Relaxed structures from a DFT study of a free-standing (110) film of 8 cation layers cut from cubic (fluorite, Fm-3m) CeO2; with 1 NH3 taken up on each face per 42 Å² cell

They can include metastable forms, forms that only their symmetry keeps from distorting, and reference structures, such as a clean host or a free molecule. Many lattices were held, and may come from another functional. Learned potentials proposed many of the starting structures, and made any amorphous part.

A film (16 Ce, 6 H, 2 N and 32 O atoms), relaxed in r2SCAN+rVV10:
56
Lattice="5.4268 0 0 0 7.6747 0 0 0 33.2" pbc="T T F"
H 3.476 0 6.985
N 3.537 0 7.995
H 3.056 0.828 8.353
H 3.056 6.848 8.353
O 1.299 1.859 9.86
O 4.133 2.014 9.95
O 1.299 5.818 9.86
Ce 0.001 0 9.996
O 4.134 5.663 9.951
Ce 5.407 3.838 10.057
Ce 2.707 1.917 11.719
Ce 2.707 5.759 11.72
O 1.345 0 11.813
O 4.066 0.002 11.755
O 1.346 3.839 11.775
O 4.07 3.837 11.857
Ce 5.419 0 13.745
O 1.346 1.931 13.711
O 4.062 1.896 13.718
O 1.345 5.744 13.715
O 4.062 5.779 13.714
Ce 5.417 3.838 13.763
O 1.349 0.003 15.632
Ce 2.706 1.915 15.616
O 1.348 3.833 15.649
O 4.061 3.841 15.634
Ce 2.705 5.759 15.619
O 4.063 7.67 15.651
O 4.061 1.921 17.547
O 1.35 5.759 17.546
O 1.347 1.914 17.563
Ce 5.419 3.84 17.58
O 4.062 5.751 17.565
Ce 5.418 7.67 17.578
Ce 2.704 1.917 19.434
O 4.059 0.011 19.483
O 4.06 3.823 19.486
O 1.349 3.859 19.48
Ce 2.706 5.755 19.453
O 1.348 7.649 19.482
O 1.356 1.917 21.339
O 4.06 1.916 21.423
O 1.353 5.754 21.443
O 4.059 5.754 21.383
Ce 5.422 3.837 21.477
Ce 5.42 7.67 21.477
Ce 2.693 1.915 23.14
O 1.421 0.092 23.248
O 1.418 3.74 23.246
Ce 2.715 5.752 23.202
O 4.011 3.896 23.339
O 4.013 7.611 23.337
H 0.346 4.927 24.849
H 0.347 6.581 24.847
N 0.828 5.754 25.205
H 0.769 5.755 26.215
